Relaxed point defects in RbGaSe2 (I4/mcm)

Each is one defect in a periodic cell, named by the atoms that it adds and removes. Nearby atoms may have rearranged, and its site needn't be the most stable one. Unless it was free, the lattice is the bulk crystal's, which may come from another functional.

One Se vacancy (Ga12Rb12Se23, charge +2), relaxed in r2SCAN:
47
Lattice="4.1535 4.1535 9.8909 -4.1535 -4.1535 9.8909 8.3071 -8.3071 0" pbc="T T T"
Rb 4.043 -4.099 1.643
Rb 0.054 -0.11 1.642
Se 5.478 -6.987 3.228
Se 2.893 -1.256 3.289
Ga 0.008 -4.145 4.946
Rb 4.136 -4.113 4.938
Rb 0.038 -0.021 4.94
Ga 8.344 -4.119 5.068
Se 5.446 -9.614 6.511
Se 2.855 -7.006 6.512
Se 7.043 -5.411 6.634
Se 1.287 -2.871 6.589
Se 5.436 -1.274 6.584
Se 2.882 1.288 6.584
Ga 3.826 -8.633 7.852
Ga 0.017 -4.137 8.245
Rb 4.124 -4.048 8.227
Rb 0.104 -0.029 8.226
Ga 4.159 0.007 8.233
Ga 8.326 -4.135 8.277
Se 2.959 -9.496 9.888
Se 1.302 -5.425 9.889
Se 9.587 -5.447 9.887
Se 7.021 -2.866 9.887
Se -1.266 -2.846 9.89
Se 2.888 -1.262 9.89
Se 5.429 1.273 9.889
Ga 0.016 -4.137 11.534
Ga 8.325 -4.135 11.496
Ga 4.16 0.006 11.546
Rb 4.124 -4.045 11.55
Rb 0.105 -0.029 11.552
Ga 3.827 -8.633 11.922
Se 7.045 -5.41 13.141
Se 1.286 -2.872 13.191
Se 5.436 -1.274 13.196
Se 2.883 1.287 13.196
Se 5.446 -9.614 13.263
Se 2.856 -7.008 13.264
Ga 8.342 -4.118 14.708
Ga 0.007 -4.145 14.834
Rb 4.135 -4.115 14.84
Rb 0.036 -0.022 14.839
Se 5.479 -6.985 16.546
Se 2.893 -1.257 16.491
Rb 4.044 -4.098 18.135
Rb 0.054 -0.109 18.136

One Se vacancy (Ga12Rb12Se23, charge -2), relaxed in r2SCAN:
47
Lattice="4.1535 4.1535 9.8909 -4.1535 -4.1535 9.8909 8.3071 -8.3071 0" pbc="T T T"
Rb 8.248 -8.118 1.639
Rb 4.349 -4.213 1.637
Se 5.387 -7.077 3.263
Se 2.864 -1.288 3.278
Rb 8.264 -8.343 4.929
Rb 4.125 -4.191 4.922
Ga 8.265 -4.197 4.914
Ga 4.125 -0.03 4.964
Se 5.456 -9.689 6.407
Se 2.781 -6.99 6.407
Se 6.978 -5.472 6.622
Se 1.261 -2.896 6.581
Se 5.409 -1.302 6.617
Se 2.856 1.259 6.616
Rb 8.157 -8.311 8.226
Rb 4.139 -4.283 8.222
Ga -0.004 -4.16 8.236
Ga 8.265 -4.193 8.234
Ga 4.533 -7.928 8.337
Ga 4.147 -0.004 8.252
Se 3.032 -9.432 9.886
Se 9.54 -5.489 9.888
Se 1.274 -5.43 9.891
Se -1.268 -2.878 9.891
Se 6.977 -2.909 9.888
Se 2.855 -1.285 9.891
Se 5.429 1.273 9.891
Ga 4.536 -7.936 11.425
Ga -0.004 -4.161 11.547
Ga 8.264 -4.194 11.541
Ga 4.147 -0.004 11.531
Rb 8.168 -8.315 11.556
Rb 4.141 -4.287 11.554
Se 6.979 -5.474 13.153
Se 1.263 -2.897 13.2
Se 5.409 -1.304 13.164
Se 2.856 1.26 13.166
Se 5.46 -9.694 13.37
Se 2.784 -6.992 13.363
Ga 4.126 -0.03 14.817
Rb 8.264 -8.344 14.851
Rb 4.121 -4.195 14.854
Ga 8.264 -4.195 14.856
Se 5.387 -7.078 16.51
Se 2.865 -1.288 16.503
Rb 8.248 -8.115 18.14
Rb 4.352 -4.213 18.139

One Se vacancy (Ga12Rb12Se23, charge +1, atomic moments summing to 0.7 μB), loosely relaxed in r2SCAN:
47
Lattice="4.1535 4.1535 9.8909 -4.1535 -4.1535 9.8909 8.3071 -8.3071 0" pbc="T T T"
Rb 4.081 -4.069 1.641
Rb 0.083 -0.074 1.64
Se 5.548 -6.915 3.225
Se 2.907 -1.243 3.292
Ga 4.226 -8.234 4.813
Ga 0.017 -4.136 4.936
Rb 4.156 -4.112 4.948
Rb 0.039 -0.001 4.949
Se 5.448 -9.615 6.43
Se 2.855 -7.007 6.433
Se 1.298 -2.859 6.585
Se 5.443 -1.269 6.597
Se 2.889 1.294 6.597
Se 7.098 -5.357 6.694
Ga 3.471 -8.988 7.639
Ga 0.031 -4.123 8.243
Rb 4.145 -4.107 8.23
Rb 0.043 -0.007 8.228
Ga 4.162 0.009 8.235
Ga 8.388 -4.071 8.295
Se 2.881 -9.577 9.889
Se 1.313 -5.409 9.889
Se 9.633 -5.416 9.889
Se -1.251 -2.837 9.89
Se 7.051 -2.819 9.889
Se 2.887 -1.261 9.889
Se 5.434 1.275 9.888
Ga 0.031 -4.123 11.536
Rb 4.145 -4.106 11.548
Ga 8.388 -4.072 11.483
Rb 0.044 -0.007 11.549
Ga 4.163 0.009 11.543
Ga 3.473 -8.987 12.136
Se 7.097 -5.359 13.082
Se 1.298 -2.859 13.193
Se 5.443 -1.268 13.182
Se 2.889 1.294 13.181
Se 5.449 -9.614 13.346
Se 2.856 -7.006 13.344
Ga 0.018 -4.135 14.844
Rb 4.155 -4.112 14.83
Rb 0.039 -0.001 14.829
Ga 4.227 -8.233 14.962
Se 2.907 -1.244 16.487
Se 5.548 -6.915 16.551
Rb 4.082 -4.069 18.136
Rb 0.084 -0.073 18.136

One Ga vacancy (Ga11Rb12Se24, charge -3), relaxed in r2SCAN:
47
Lattice="4.1535 4.1535 9.8909 -4.1535 -4.1535 9.8909 8.3071 -8.3071 0" pbc="T T T"
Rb 8.307 -7.838 1.646
Rb 4.644 -4.155 1.646
Se 5.422 -7.044 3.331
Se 2.881 -1.269 3.26
Rb 8.284 -8.321 4.944
Rb 4.136 -4.174 4.939
Ga 4.155 -8.306 5.006
Se 5.451 -9.609 6.556
Se 2.859 -7.004 6.557
Se 7.037 -5.417 6.608
Se 1.276 -2.881 6.555
Se 5.42 -1.269 6.615
Se 2.888 1.27 6.615
Rb 8.332 -8.241 8.24
Ga 0.001 -4.152 8.192
Ga 8.307 -4.153 8.234
Rb 4.22 -4.123 8.239
Ga 4.154 -8.307 8.336
Ga 4.153 0 8.265
Se 2.762 -9.703 9.58
Se 5.544 -6.914 9.587
Se 1.267 -5.423 9.828
Se -1.266 -2.883 9.829
Se 9.587 -5.44 9.939
Se 7.028 -2.866 9.941
Se 2.862 -1.282 9.926
Se 5.444 1.281 9.926
Rb 7.823 -8.304 11.537
Rb 4.155 -4.621 11.538
Ga 0.001 -4.153 11.508
Ga 4.153 0 11.532
Ga 8.308 -4.153 11.559
Se 7.041 -5.415 13.222
Se 1.274 -2.884 13.152
Se 5.435 -1.29 13.157
Se 2.872 1.291 13.157
Se 5.57 -9.73 13.517
Se 2.738 -6.881 13.519
Ga 4.156 -8.305 14.763
Rb 8.323 -8.285 14.83
Ga 0 -4.153 14.829
Rb 4.18 -4.137 14.836
Ga 4.153 0 14.778
Se 2.878 -1.272 16.448
Se 5.427 -7.042 16.502
Rb 8.243 -8.338 18.13
Rb 4.128 -4.219 18.132

One Ga vacancy (Ga11Rb12Se24, charge -2, atomic moments summing to 0.6 μB), relaxed in r2SCAN:
47
Lattice="4.1535 4.1535 9.8909 -4.1535 -4.1535 9.8909 8.3071 -8.3071 0" pbc="T T T"
Rb 8.314 -7.902 1.65
Rb 4.568 -4.149 1.651
Se 2.877 -1.273 3.232
Se 5.433 -7.034 3.341
Rb 4.116 -4.189 4.944
Rb -0.037 -0.036 4.946
Ga 4.154 -8.307 4.991
Ga 8.308 -4.153 5
Se 5.455 -9.615 6.543
Se 2.853 -6.999 6.543
Se 1.276 -2.88 6.542
Se 5.419 -1.267 6.565
Se 2.888 1.268 6.564
Se 7.02 -5.437 6.687
Ga 4.155 -8.307 8.242
Ga 0.001 -4.153 8.177
Rb 4.2 -4.096 8.243
Rb 0.052 0.044 8.242
Ga 4.153 0 8.24
Ga 8.308 -4.153 8.293
Se 2.8 -9.654 9.597
Se 5.507 -6.962 9.601
Se 1.271 -5.425 9.817
Se -1.269 -2.88 9.817
Se 2.867 -1.277 9.899
Se 5.439 1.278 9.899
Se 9.585 -5.439 9.969
Se 7.03 -2.867 9.969
Rb 7.897 -8.311 11.542
Rb 4.148 -4.558 11.542
Ga 0.001 -4.153 11.481
Ga 4.154 0 11.518
Ga 8.308 -4.153 11.592
Se 1.277 -2.88 13.123
Se 5.437 -1.289 13.141
Se 2.871 1.29 13.141
Se 7.03 -5.425 13.232
Se 5.526 -9.675 13.539
Se 2.782 -6.937 13.54
Ga 0.001 -4.153 14.784
Rb 4.192 -4.116 14.837
Rb 0.038 0.038 14.835
Ga 4.154 0.001 14.766
Se 2.879 -1.272 16.433
Se 5.443 -7.021 16.579
Rb 4.1 -4.195 18.133
Rb -0.045 -0.059 18.133

One interstitial Se atom (Ga12Rb12Se25, charge -2), loosely relaxed in r2SCAN:
49
Lattice="4.1535 4.1535 9.8909 -4.1535 -4.1535 9.8909 8.3071 -8.3071 0" pbc="T T T"
Rb 4.284 -4.35 1.624
Rb 0.026 -0.188 1.67
Se 5.392 -7.176 3.284
Se 2.879 -1.357 3.308
Rb 8.247 -8.353 4.934
Rb 4.152 -4.246 4.921
Ga 8.253 -4.219 4.961
Ga 4.136 -0.089 4.97
Se 5.524 -9.85 6.325
Se 2.762 -6.984 6.323
Se 6.971 -5.528 6.563
Se 1.268 -2.928 6.596
Se 5.423 -1.368 6.601
Se 2.856 1.196 6.605
Ga 4.901 -7.702 7.85
Ga -0.025 -4.186 8.244
Ga 4.156 -0.081 8.236
Rb 8.187 -8.382 8.257
Rb 4.107 -4.362 8.261
Ga 8.238 -4.227 8.255
Se 3.203 -8.664 9.731
Se 9.509 -5.561 9.876
Se 1.227 -5.441 9.916
Se 6.872 -2.99 9.876
Se -1.309 -2.91 9.911
Se 10.471 -2.428 9.889
Se 2.853 -1.322 9.865
Se 5.473 1.164 9.858
Se 5.777 -6.635 10.445
Ga 8.211 -4.257 11.549
Ga 4.169 -0.075 11.533
Ga -0.037 -4.186 11.559
Rb 4.071 -4.084 11.596
Rb 0.049 -0.056 11.571
Ga 4.39 -8.006 11.706
Se 5.373 -9.659 13.196
Se 6.981 -5.515 13.241
Se 1.235 -2.928 13.23
Se 5.449 -1.338 13.178
Se 2.881 1.184 13.183
Se 2.827 -7.001 13.305
Rb 8.205 -8.379 14.819
Ga 4.164 -0.078 14.835
Ga 8.277 -4.277 14.852
Rb 4.173 -4.243 14.857
Se 5.388 -7.163 16.488
Se 2.905 -1.361 16.488
Rb 4.303 -4.27 18.128
Rb 0.106 -0.053 18.07

One interstitial Se atom (Ga12Rb12Se25, charge -1, atomic moments summing to 0.6 μB), loosely relaxed in r2SCAN:
49
Lattice="4.1535 4.1535 9.8909 -4.1535 -4.1535 9.8909 8.3071 -8.3071 0" pbc="T T T"
Rb 4.209 -4.336 1.633
Rb 0.087 -0.197 1.68
Se 5.415 -7.154 3.278
Se 2.906 -1.346 3.298
Rb 8.262 -8.349 4.939
Rb 4.176 -4.215 4.917
Ga 8.258 -4.226 4.955
Ga 4.156 -0.076 4.958
Se 2.827 -6.981 6.407
Se 5.468 -9.707 6.486
Se 6.968 -5.527 6.572
Se 1.272 -2.913 6.59
Se 5.429 -1.359 6.598
Se 2.871 1.198 6.597
Ga 4.623 -7.866 8.007
Rb 4.098 -4.265 8.239
Ga 8.243 -4.227 8.245
Rb -0.051 -0.053 8.247
Ga 4.155 -0.082 8.241
Ga -0.006 -4.171 8.251
Se 3.001 -8.669 9.799
Se 9.533 -5.541 9.876
Se 1.241 -5.446 9.908
Se 6.872 -3.003 9.875
Se -1.301 -2.889 9.901
Se 10.491 -2.527 9.864
Se 2.858 -1.334 9.878
Se 5.469 1.156 9.881
Se 5.744 -6.763 10.207
Ga -0.015 -4.17 11.547
Ga 8.248 -4.224 11.526
Ga 4.159 -0.083 11.541
Rb 4.095 -4.137 11.576
Rb 0.066 -0.058 11.565
Ga 4.39 -8.035 11.685
Se 5.394 -9.647 13.175
Se 7.003 -5.507 13.206
Se 1.258 -2.917 13.221
Se 5.447 -1.344 13.186
Se 2.886 1.196 13.196
Se 2.865 -6.994 13.276
Rb 8.239 -8.34 14.834
Ga 8.294 -4.22 14.82
Ga 4.176 -0.068 14.837
Rb 4.204 -4.221 14.854
Se 5.389 -7.168 16.472
Se 2.925 -1.347 16.49
Rb 4.185 -4.307 18.124
Rb 0.138 -0.148 18.08

One interstitial Rb atom (Ga12Rb13Se24, charge +1), loosely relaxed in r2SCAN:
49
Lattice="4.1535 4.1535 9.8909 -4.1535 -4.1535 9.8909 8.3071 -8.3071 0" pbc="T T T"
Rb 4.033 -4.092 1.685
Rb 0.277 -0.445 1.748
Se 5.474 -7.225 3.186
Se 2.949 -1.299 3.334
Rb 8.268 -8.339 4.948
Ga 8.335 -4.2 4.942
Rb 4.262 -4.136 4.908
Ga 4.202 -0.026 4.97
Se 2.986 -6.876 6.438
Se 7 -5.543 6.501
Se 1.277 -2.869 6.551
Se 5.459 -1.332 6.596
Se 2.846 1.17 6.601
Se 5.339 -9.601 6.709
Ga 4.323 -7.937 8.179
Ga 8.245 -4.429 8.217
Ga -0.041 -4.074 8.223
Rb 4.152 -4.135 8.23
Rb -0.01 -0.162 8.222
Ga 4.095 -0.151 8.229
Se 2.696 -8.261 9.886
Se 5.756 -6.855 9.889
Se 9.492 -5.78 9.887
Se 1.215 -5.264 9.887
Se 7.146 -3.002 9.887
Se -1.439 -2.869 9.888
Rb 10.666 -2.834 9.892
Se 2.823 -1.401 9.887
Se 5.419 1.064 9.889
Rb 4.152 -4.135 11.544
Ga 4.094 -0.153 11.546
Ga 4.321 -7.94 11.596
Ga 8.244 -4.431 11.556
Ga -0.041 -4.075 11.553
Rb -0.01 -0.162 11.553
Se 5.339 -9.606 13.064
Se 1.276 -2.868 13.225
Se 5.46 -1.332 13.178
Se 2.845 1.169 13.174
Se 2.983 -6.874 13.335
Se 6.996 -5.547 13.27
Rb 8.266 -8.342 14.826
Ga 8.332 -4.203 14.829
Ga 4.203 -0.026 14.804
Rb 4.261 -4.137 14.866
Se 2.951 -1.299 16.441
Se 5.475 -7.225 16.588
Rb 0.277 -0.442 18.028
Rb 4.03 -4.096 18.089

One interstitial Ga atom (Ga13Rb12Se24, charge +3), relaxed in r2SCAN:
49
Lattice="4.1535 4.1535 9.8909 -4.1535 -4.1535 9.8909 8.3071 -8.3071 0" pbc="T T T"
Rb 4.09 -3.984 1.656
Rb 0.156 -0.008 1.659
Se 5.406 -7.026 3.253
Se 2.894 -1.232 3.3
Ga 8.127 -4.281 4.934
Ga 0.014 -4.114 4.891
Rb 4.023 -4.084 4.928
Rb 0.043 -0.1 4.927
Se 5.412 -9.583 6.535
Se 2.844 -7.001 6.529
Se 6.817 -5.618 6.503
Se 1.277 -2.856 6.563
Se 5.436 -1.271 6.603
Se 2.862 1.311 6.601
Ga 4.172 -8.244 8.068
Ga 8.033 -4.469 8.095
Ga 0.02 -4.121 8.225
Rb 4.012 -4.076 8.225
Rb 0.041 -0.131 8.224
Ga 4.141 0.015 8.231
Ga 9.638 -2.787 9.279
Se 9.656 -5.253 9.846
Se 7.195 -2.793 9.82
Se 2.922 -9.482 9.863
Se 5.348 -7.078 9.881
Se 1.293 -5.399 9.89
Se -1.252 -2.842 9.891
Se 2.868 -1.248 9.881
Se 5.41 1.285 9.891
Ga 0.022 -4.119 11.546
Rb 4.062 -4.049 11.537
Rb 0.071 -0.058 11.538
Ga 4.14 0.016 11.533
Ga 4.271 -8.141 11.747
Ga 8.239 -4.185 11.664
Se 6.957 -5.468 13.163
Se 1.277 -2.854 13.208
Se 5.434 -1.268 13.15
Se 2.868 1.319 13.151
Se 5.436 -9.558 13.283
Se 2.85 -6.977 13.282
Ga 8.271 -4.154 14.797
Rb 4.119 -4.095 14.834
Rb 0.042 -0.009 14.833
Ga 0.003 -4.129 14.855
Se 2.906 -1.22 16.432
Se 5.371 -7.111 16.672
Rb 4.024 -3.863 18.094
Rb 0.263 -0.091 18.099

One interstitial Ga atom (Ga13Rb12Se24, charge +1), relaxed in r2SCAN:
49
Lattice="4.1535 4.1535 9.8909 -4.1535 -4.1535 9.8909 8.3071 -8.3071 0" pbc="T T T"
Rb 4.02 -4.048 1.689
Rb 0.136 -0.227 1.668
Se 5.515 -7.181 3.167
Se 2.902 -1.272 3.311
Ga 4.197 -8.319 4.918
Rb 4.23 -4.132 4.917
Rb 0.007 -0.044 4.936
Ga 8.344 -4.177 4.98
Ga 4.175 -0.02 4.96
Se 2.955 -6.896 6.468
Se 7.013 -5.535 6.528
Se 1.305 -2.895 6.562
Se 5.459 -1.311 6.59
Se 2.849 1.215 6.596
Se 5.367 -9.588 6.661
Ga 4.252 -8.042 8.16
Ga 8.35 -4.505 8.222
Ga 0.011 -4.131 8.23
Rb 4.189 -4.108 8.233
Rb -0.028 -0.187 8.221
Ga 4.117 -0.087 8.226
Ga 10.201 -2.771 9.77
Se 2.679 -8.69 9.907
Se 5.586 -6.914 9.896
Se 9.533 -5.849 9.905
Se 1.283 -5.367 9.886
Se 7.339 -2.97 9.886
Se -1.34 -2.908 9.883
Se 2.867 -1.363 9.886
Se 5.408 1.154 9.889
Ga 0.005 -4.134 11.541
Rb 4.185 -4.109 11.547
Ga 4.116 -0.086 11.546
Ga 4.265 -8.036 11.642
Ga 8.37 -4.463 11.572
Rb -0.029 -0.191 11.558
Se 5.379 -9.588 13.134
Se 1.297 -2.902 13.213
Se 5.454 -1.31 13.183
Se 2.858 1.217 13.178
Se 2.958 -6.894 13.329
Se 7.023 -5.517 13.253
Rb 0.01 -0.029 14.838
Ga 4.183 -0.014 14.814
Rb 4.242 -4.133 14.864
Se 2.917 -1.278 16.457
Se 5.518 -7.207 16.644
Rb 4.02 -4.035 18.094
Rb 0.177 -0.274 18.089

One interstitial Ga atom (Ga13Rb12Se24, charge +2, atomic moments summing to 0.7 μB), relaxed in r2SCAN:
49
Lattice="4.1535 4.1535 9.8909 -4.1535 -4.1535 9.8909 8.3071 -8.3071 0" pbc="T T T"
Rb 0.101 0.01 1.649
Rb 4.126 -4.02 1.651
Se 5.391 -7.048 3.243
Se 2.886 -1.233 3.288
Ga 8.19 -4.243 4.905
Rb 4.054 -4.094 4.918
Rb 0.028 -0.069 4.919
Se 6.818 -5.61 6.434
Se 5.421 -9.58 6.57
Se 2.859 -7.001 6.565
Se 1.271 -2.857 6.559
Se 5.426 -1.269 6.598
Se 2.862 1.303 6.596
Ga 4.233 -8.195 8.141
Ga 7.983 -4.465 8.107
Ga 0.013 -4.118 8.224
Rb 4.035 -4.084 8.221
Rb 0.036 -0.094 8.22
Ga 4.139 0.014 8.231
Ga 9.677 -2.771 9.282
Se 5.477 -6.954 9.865
Se 1.287 -5.394 9.883
Se 9.554 -5.379 9.862
Se 7.084 -2.871 9.86
Se -1.26 -2.842 9.885
Se 2.869 -1.252 9.884
Se 5.41 1.282 9.893
Se 3.025 -9.383 9.969
Ga 0.019 -4.115 11.541
Rb 4.081 -4.067 11.539
Rb 0.055 -0.046 11.539
Ga 4.139 0.013 11.537
Ga 8.217 -4.226 11.644
Ga 4.322 -8.104 11.683
Se 5.459 -9.561 13.222
Se 2.874 -6.964 13.229
Se 6.954 -5.472 13.219
Se 1.276 -2.852 13.206
Se 5.431 -1.27 13.16
Se 2.862 1.31 13.159
Rb 8.301 -8.304 14.84
Ga 8.283 -4.151 14.827
Ga -0.002 -4.132 14.845
Rb 4.125 -4.128 14.842
Ga 4.157 0.031 14.789
Se 2.894 -1.227 16.442
Se 5.292 -7.154 16.61
Rb 4.04 -3.913 18.103
Rb 0.214 -0.088 18.104

Se in place of one Rb atom (Ga12Rb11Se25, charge +1), relaxed in r2SCAN:
48
Lattice="4.1535 4.1535 9.8909 -4.1535 -4.1535 9.8909 8.3071 -8.3071 0" pbc="T T T"
Rb 4.127 -4.205 1.619
Se 0.879 0.814 2.436
Se 2.589 -0.716 3.038
Se 5.337 -7.119 3.336
Rb 4.121 -4.34 4.915
Rb 7.851 -8.698 5.006
Ga 8.166 -4.175 5.075
Se 1.357 -2.961 6.416
Se 5.306 -1.292 6.375
Se 2.772 -7.039 6.619
Se 6.973 -5.526 6.619
Se 2.874 1.395 6.602
Se 5.247 -9.656 6.702
Ga 0.12 -4.188 8.101
Rb 4.152 -4.123 8.196
Rb 0.12 0.038 8.167
Ga 4.152 -0.03 8.17
Ga 4.031 -8.303 8.269
Ga 8.293 -4.258 8.3
Se -1.071 -2.738 9.638
Se 2.884 -1.335 9.79
Se 5.488 1.143 9.819
Se 5.395 -7.022 9.852
Se 1.306 -5.471 9.859
Se 9.569 -5.502 9.928
Se 7.015 -2.938 9.893
Se 2.795 -9.574 9.96
Ga 0.145 -3.93 11.295
Ga 4.055 -8.204 11.439
Ga 4.188 -0.105 11.448
Rb 4.185 -4.186 11.501
Rb 0.064 0.031 11.512
Ga 8.277 -4.241 11.559
Se 5.52 -9.472 13.127
Se 1.323 -2.82 13.118
Se 5.479 -1.391 13.091
Se 2.895 1.126 13.087
Se 2.869 -7.077 13.225
Se 6.977 -5.529 13.205
Ga 4.178 -0.132 14.728
Rb 4.169 -4.181 14.801
Ga -0.003 -3.893 14.832
Ga 8.19 -4.215 14.878
Rb 0.109 0.038 15.008
Se 5.404 -7.142 16.508
Se 2.93 -1.337 16.45
Rb 4.086 -4.261 18.084
Rb 0.06 -0.021 18.693

Se in place of one Rb atom (Ga12Rb11Se25, charge +3), loosely relaxed in r2SCAN:
48
Lattice="4.1535 4.1535 9.8909 -4.1535 -4.1535 9.8909 8.3071 -8.3071 0" pbc="T T T"
Rb 4.104 -4.216 1.643
Se 2.638 -0.862 2.997
Se 5.29 -7.039 3.385
Rb 8.066 -8.366 4.689
Rb 3.931 -4.37 4.98
Ga 7.809 -3.835 5.314
Se 5.271 -1.353 6.34
Se 1.187 -2.941 6.531
Se 2.837 1.316 6.52
Se 5.472 -9.633 6.648
Se 6.862 -5.46 6.686
Se 2.818 -7.193 6.824
Ga 0.278 -4.624 7.885
Rb 8.384 -8.228 8.115
Ga 4.093 -0.067 8.132
Ga 4.307 -8.38 8.323
Rb 4.149 -4.075 8.256
Ga 8.254 -4.257 8.382
Se 2.805 -1.315 9.796
Se 5.432 1.122 9.785
Se 5.48 -6.972 9.943
Se 1.289 -5.506 9.854
Se -1.266 -2.73 9.922
Se 9.564 -5.466 9.978
Se 7.004 -2.916 9.956
Se 3.275 -9.831 10.156
Ga 0.213 -4.051 11.428
Ga 4.1 -0.036 11.443
Rb 4.211 -4.114 11.535
Se -2.993 -3.038 11.52
Rb 0.101 0.093 11.533
Ga 4.25 -8.126 11.624
Ga 8.27 -4.211 11.625
Se 5.583 -9.626 13.103
Se 1.356 -2.835 13.124
Se 5.386 -1.303 13.117
Se 2.849 1.265 13.088
Se 2.816 -7.019 13.204
Se 6.989 -5.507 13.266
Ga -0.057 -3.997 14.74
Ga 4.047 -0.047 14.693
Rb 4.244 -4.152 14.817
Rb 8.376 -8.227 14.949
Ga 8.244 -4.221 14.928
Se 2.832 -1.44 16.383
Se 5.363 -7.117 16.546
Rb 3.962 -4.378 18.093
Rb -0.063 -0.245 18.379

Se in place of one Rb atom (Ga12Rb11Se25, charge -1), relaxed in r2SCAN:
48
Lattice="4.1535 4.1535 9.8909 -4.1535 -4.1535 9.8909 8.3071 -8.3071 0" pbc="T T T"
Rb 4.151 -4.076 1.589
Se 7.166 -7.891 2.215
Se 5.201 -6.987 3.032
Se 2.977 -1.274 3.317
Rb 4.199 -4.063 4.897
Rb 0.306 -0.041 4.896
Se 2.882 -6.975 6.443
Se 6.99 -5.452 6.384
Se 5.435 -9.537 6.51
Se 1.321 -2.946 6.609
Se 5.486 -1.321 6.624
Se 2.969 1.263 6.674
Ga 4.148 -8.21 8.147
Ga 8.14 -4.186 8.104
Rb 4.104 -4.211 8.193
Rb -0.037 -0.064 8.183
Ga 0.038 -4.151 8.296
Ga 4.232 -0.039 8.299
Se 9.302 -5.513 9.742
Se 6.868 -2.852 9.738
Se 2.873 -9.427 9.77
Se 5.475 -6.995 9.808
Se 1.319 -5.432 9.929
Se -1.202 -2.85 9.93
Se 2.903 -1.293 9.913
Se 5.483 1.207 9.958
Ga 8.043 -4.244 11.34
Ga 4.218 -8.31 11.465
Rb 4.127 -4.141 11.513
Ga 0.046 -4.125 11.575
Rb 0.099 0.016 11.597
Ga 4.193 -0.046 11.6
Se 5.574 -9.454 13.14
Se 2.894 -7.017 13.095
Se 6.96 -5.484 13.148
Se 1.324 -2.86 13.242
Se 5.519 -1.366 13.209
Se 2.937 1.141 13.294
Ga 4.204 -8.274 14.732
Rb 4.136 -4.197 14.818
Ga 8.267 -4.212 14.762
Ga 0.066 -4.165 14.883
Ga 4.196 -0.132 14.891
Rb 0.037 -0.023 15.082
Se 5.387 -7.041 16.48
Se 2.907 -1.323 16.592
Rb 4.198 -4.144 18.102
Rb 8.211 -8.323 18.797

Se in place of one Rb atom (Ga12Rb11Se25, charge -3), relaxed in r2SCAN:
48
Lattice="4.1535 4.1535 9.8909 -4.1535 -4.1535 9.8909 8.3071 -8.3071 0" pbc="T T T"
Rb 4.148 -4.16 1.668
Se -0.245 -0.316 1.718
Se 5.291 -6.98 3.323
Se 2.96 -1.294 3.325
Rb 8.425 -8.175 4.785
Rb 3.928 -4.162 4.941
Se 6.93 -5.386 6.485
Se 5.37 -9.535 6.593
Se 2.801 -6.993 6.644
Se 1.138 -2.977 6.572
Se 5.504 -1.399 6.569
Se 2.97 1.209 6.602
Rb 0.013 -0.104 8.144
Ga 8.159 -4.181 8.216
Rb 4.05 -4.119 8.236
Ga 4.271 -0.079 8.234
Ga 4.103 -8.282 8.262
Ga -0.029 -4.222 8.259
Se 9.375 -5.511 9.782
Se 5.603 1.14 9.795
Se 2.89 -9.551 9.92
Se 5.434 -7.008 9.869
Se 6.971 -2.862 9.895
Se -1.191 -2.824 9.925
Se 2.905 -1.259 9.865
Se 1.32 -5.448 9.958
Ga 4.171 -8.281 11.543
Ga 8.31 -4.168 11.524
Rb 4.168 -4.106 11.545
Ga 4.269 0.077 11.496
Ga -0.002 -4.145 11.554
Rb 0.13 0.046 11.587
Se 3.11 1.836 12.734
Se 5.393 -1.3 13.11
Se 5.495 -9.447 13.21
Se 2.86 -6.973 13.166
Se 7.008 -5.439 13.211
Se 1.303 -2.867 13.214
Ga 3.605 0 14.734
Ga 4.142 -8.234 14.811
Ga 0.081 -4.229 14.839
Ga 8.226 -4.087 14.846
Rb 4.139 -4.024 14.864
Rb 0.066 -0.019 15.016
Se 5.39 -7.048 16.524
Se 2.773 -1.521 16.84
Rb 4.224 -4.253 18.171
Rb 0.009 -0.074 18.431

Se in place of one Rb atom (Ga12Rb11Se25, charge +2, atomic moments summing to 0.7 μB), relaxed in r2SCAN:
48
Lattice="4.1535 4.1535 9.8909 -4.1535 -4.1535 9.8909 8.3071 -8.3071 0" pbc="T T T"
Rb 4.07 -4.24 1.643
Se 2.927 -1.272 3.245
Se 5.351 -7.023 3.308
Rb 8.186 -8.386 4.603
Rb 3.995 -4.239 4.938
Ga 7.843 -3.84 5.26
Se 5.435 -1.374 6.539
Se 2.901 1.224 6.55
Se 5.384 -9.575 6.618
Se 2.796 -7.029 6.627
Se 6.884 -5.466 6.635
Se 1.19 -2.939 6.565
Ga 0.23 -4.558 7.983
Rb 0.03 0.025 8.097
Ga 4.126 -8.276 8.219
Rb 4.132 -4.095 8.24
Ga 4.157 -0.063 8.219
Ga 8.24 -4.248 8.339
Se 2.832 -1.311 9.848
Se 2.865 -9.558 9.908
Se 5.414 -6.976 9.855
Se 1.34 -5.53 9.862
Se 9.53 -5.49 9.93
Se 6.994 -2.911 9.915
Se 5.439 1.191 9.862
Se -1.128 -2.839 10.064
Ga 4.067 -8.138 11.446
Rb 4.22 -4.109 11.534
Se -2.975 -3.043 11.486
Ga 4.117 -0.024 11.494
Rb 0.078 0.078 11.533
Ga 0.231 -4.249 11.604
Ga 8.282 -4.191 11.578
Se 5.466 -9.546 12.937
Se 2.825 1.228 13.142
Se 2.806 -6.986 13.188
Se 6.997 -5.477 13.221
Se 1.366 -2.899 13.21
Se 5.389 -1.31 13.162
Ga 4.056 -0.06 14.749
Ga 0.051 -4.176 14.839
Rb 4.224 -4.153 14.832
Ga 8.252 -4.151 14.846
Rb 8.316 -8.278 14.959
Se 2.822 -1.409 16.446
Se 5.366 -7.101 16.529
Rb 4.071 -4.298 18.129
Rb -0.09 -0.131 18.444
